Relaxed surfaces of NbMo2O6 (P42/mnm)

Miller indices refer to the conventional cell with roughly a = 4.9 Å, c = 8.6 Å. A slab's termination, or an adsorbate's site, needn't be the most stable one. Unless it was free, the lattice is the bulk crystal's, which may come from another functional.

A (110) slab (32 Mo, 16 Nb and 96 O atoms), relaxed in r2SCAN:
144
Lattice="6.9087 0 0 0 17.3541 0 0 0 28.1507" pbc="T T F"
O 3.454 4.296 7.242
O 3.454 12.973 7.242
O 3.454 1.509 7.462
O 3.454 7.177 7.476
O 3.454 10.186 7.462
O 3.454 15.854 7.476
Nb 3.454 0.01 8.497
Nb 3.454 8.687 8.497
Mo 3.454 3.155 8.696
O 1.328 5.79 8.732
O 5.581 5.79 8.732
Mo 3.454 11.832 8.696
O 1.328 14.467 8.732
O 5.581 14.467 8.732
O 1.352 2.929 8.774
O 5.556 2.929 8.774
Mo 3.454 5.594 8.76
O 1.458 8.629 8.813
O 5.45 8.629 8.813
O 1.352 11.606 8.774
O 5.556 11.606 8.774
Mo 3.454 14.271 8.76
O 1.458 17.306 8.813
O 5.45 17.306 8.813
Nb 0 4.34 9.019
Nb 0 13.017 9.019
Mo 0 1.293 9.119
Mo 0 9.971 9.119
Mo 0 7.354 9.179
Mo 0 16.031 9.179
O 3.454 1.422 10.174
O 3.454 7.23 10.2
O 3.454 10.099 10.174
O 3.454 15.907 10.2
O 3.454 4.318 10.319
O 3.454 12.995 10.319
O 0 4.343 10.847
O 0 13.02 10.847
O 0 7.213 11.031
O 0 15.89 11.031
O 0 1.413 11.06
O 0 10.09 11.06
Mo 3.454 1.287 12.077
Mo 3.454 7.386 12.103
Mo 3.454 9.964 12.077
Mo 3.454 16.063 12.103
O 2.093 2.865 12.277
O 4.816 2.865 12.277
Nb 3.454 4.339 12.264
O 2.095 5.811 12.285
O 4.814 5.811 12.285
O 1.933 8.663 12.3
O 4.976 8.663 12.3
O 2.093 11.542 12.277
O 4.816 11.542 12.277
Nb 3.454 13.016 12.264
O 2.095 14.488 12.285
O 4.814 14.488 12.285
O 1.933 17.34 12.3
O 4.976 17.34 12.3
Mo 0 3.039 12.398
Mo 0 5.643 12.412
Mo 0 11.716 12.398
Mo 0 14.32 12.412
Nb 0 0.063 12.642
Nb 0 8.74 12.642
O 0 7.218 13.796
O 0 15.895 13.796
O 0 1.5 13.859
O 0 4.345 13.918
O 0 10.177 13.859
O 0 13.022 13.918
O 3.454 4.345 14.233
O 3.454 13.022 14.233
O 3.454 1.5 14.292
O 3.454 10.177 14.292
O 3.454 7.218 14.355
O 3.454 15.895 14.355
Nb 3.454 0.063 15.509
Nb 3.454 8.74 15.509
Mo 3.454 5.643 15.738
Mo 3.454 14.32 15.738
Mo 3.454 3.039 15.752
Mo 3.454 11.716 15.752
O 1.362 2.865 15.873
O 5.547 2.865 15.873
Nb 0 4.339 15.887
O 1.36 5.811 15.866
O 5.549 5.811 15.866
O 1.521 8.663 15.85
O 5.387 8.663 15.85
O 1.362 11.542 15.873
O 5.547 11.542 15.873
Nb 0 13.016 15.887
O 1.36 14.488 15.866
O 5.549 14.488 15.866
O 1.521 17.34 15.85
O 5.387 17.34 15.85
Mo 0 7.386 16.047
Mo 0 16.063 16.047
Mo 0 1.287 16.074
Mo 0 9.964 16.074
O 3.454 1.413 17.091
O 3.454 7.213 17.119
O 3.454 10.09 17.091
O 3.454 15.89 17.119
O 3.454 4.343 17.304
O 3.454 13.02 17.304
O 0 4.318 17.832
O 0 12.995 17.832
O 0 1.422 17.977
O 0 7.23 17.95
O 0 10.099 17.977
O 0 15.907 17.95
Mo 3.454 1.293 19.031
Mo 3.454 7.354 18.971
Mo 3.454 9.971 19.031
Mo 3.454 16.031 18.971
Nb 3.454 4.34 19.132
Nb 3.454 13.017 19.132
O 1.996 8.629 19.338
O 4.913 8.629 19.338
O 1.996 17.306 19.338
O 4.913 17.306 19.338
O 2.102 2.929 19.377
O 4.807 2.929 19.377
Mo 0 5.594 19.391
O 2.127 5.79 19.418
O 4.782 5.79 19.418
O 2.102 11.606 19.377
O 4.807 11.606 19.377
Mo 0 14.271 19.391
O 2.127 14.467 19.418
O 4.782 14.467 19.418
Mo 0 3.155 19.454
Mo 0 11.832 19.454
Nb 0 0.01 19.653
Nb 0 8.687 19.653
O 0 1.509 20.689
O 0 7.177 20.675
O 0 10.186 20.689
O 0 15.854 20.675
O 0 4.296 20.909
O 0 12.973 20.909
